Relaxed crystal structures

YOBr (C2/m), relaxed in r2SCAN+D4:
{"group": "C2/m", "cell": {"a": 18.495, "b": 3.958, "c": 7.606, "beta": 94.23}, "sites": [["Y", "4i", 0.1898, 0, 0.1153], ["Y", "4i", 0.1911, 0, 0.6128], ["O", "4i", 0.2551, 0, 0.3721], ["O", "4i", 0.2545, 0, 0.8795], ["Br", "4i", 0.0759, 0, 0.8398], ["Br", "4i", 0.3984, 0, 0.65]]}

YOI (C2/m), relaxed in r2SCAN+D4:
{"group": "C2/m", "cell": {"a": 20.183, "b": 4.042, "c": 7.718, "beta": 94.25}, "sites": [["Y", "4i", 0.1966, 0, 0.1158], ["Y", "4i", 0.1975, 0, 0.6133], ["O", "4i", 0.2545, 0, 0.3726], ["O", "4i", 0.2536, 0, 0.8788], ["I", "4i", 0.0791, 0, 0.8389], ["I", "4i", 0.397, 0, 0.653]]}

ScOBr (C2/m), relaxed in r2SCAN+D4:
{"group": "C2/m", "cell": {"a": 17.99, "b": 3.753, "c": 7.056, "beta": 93.55}, "sites": [["Sc", "4i", 0.1936, 0, 0.1163], ["Sc", "4i", 0.1956, 0, 0.6158], ["O", "4i", 0.2557, 0, 0.3715], ["O", "4i", 0.2568, 0, 0.8807], ["Br", "4i", 0.0826, 0, 0.8439], ["Br", "4i", 0.3985, 0, 0.6464]]}
